Relaxed structures: PbO on WS2

In the stack, the two sheets are strained by up to about 3% to share a cell.

The stack (O16Pb16S30W15), relaxed in r2SCAN+rVV10:
77
Lattice="11.2949 0 0 -0.2229 11.2927 0 0 0 23.1266" pbc="T T F"
S 6.52 0.252 6.986
S 3.494 1.004 6.99
S 0.468 1.755 6.988
S 8.735 2.51 6.986
S 5.708 3.262 6.99
S 2.686 4.011 6.988
S 10.949 4.769 6.983
S 7.923 5.521 6.99
S 4.901 6.269 6.988
S 1.868 7.027 6.981
S 10.137 7.779 6.99
S 7.112 8.531 6.988
S 4.083 9.286 6.982
S 1.057 10.038 6.99
S 9.325 10.79 6.987
W 11.291 0.003 8.566
W 8.263 0.758 8.562
W 5.238 1.509 8.566
W 2.21 2.26 8.569
W 10.479 3.016 8.56
W 7.452 3.767 8.566
W 4.426 4.519 8.57
W 1.401 5.272 8.555
W 9.667 6.026 8.566
W 6.641 6.779 8.569
W 3.614 7.529 8.555
W 0.586 8.285 8.565
W 8.854 9.038 8.566
W 5.826 9.79 8.56
W 2.8 10.543 8.566
S 6.52 0.247 10.141
S 3.496 1.002 10.147
S 0.462 1.757 10.141
S 8.739 2.51 10.142
S 5.711 3.26 10.146
S 2.679 4.015 10.147
S 10.957 4.769 10.132
S 7.925 5.519 10.147
S 4.896 6.276 10.148
S 1.874 7.022 10.124
S 7.11 8.537 10.142
S 4.083 9.277 10.131
S 9.321 10.794 10.136
S 10.139 7.778 10.15
S 1.059 10.036 10.15
Pb 1.7 1.581 13.722
Pb 7.342 1.582 13.72
Pb 4.463 4.405 13.718
Pb 10.104 4.401 13.726
Pb 1.58 7.23 13.732
Pb 7.23 7.222 13.721
Pb 10.003 10.045 13.724
Pb 4.354 10.057 13.727
O 0.313 0.171 14.932
O 3.134 0.171 14.895
O 5.962 0.173 14.936
O 8.783 0.169 14.889
O 0.256 2.992 14.89
O 3.081 2.994 14.934
O 5.902 2.993 14.889
O 8.725 2.99 14.936
O 0.197 5.813 14.935
O 3.023 5.815 14.892
O 5.846 5.814 14.934
O 8.669 5.816 14.894
O 0.143 8.64 14.9
O 2.97 8.642 14.935
O 5.792 8.639 14.89
O 8.614 8.637 14.932
Pb 4.519 1.583 16.104
Pb 10.167 1.58 16.102
Pb 1.64 4.403 16.103
Pb 7.285 4.404 16.104
Pb 4.408 7.226 16.103
Pb 10.052 7.226 16.106
Pb 7.176 10.05 16.103
Pb 1.528 10.052 16.106
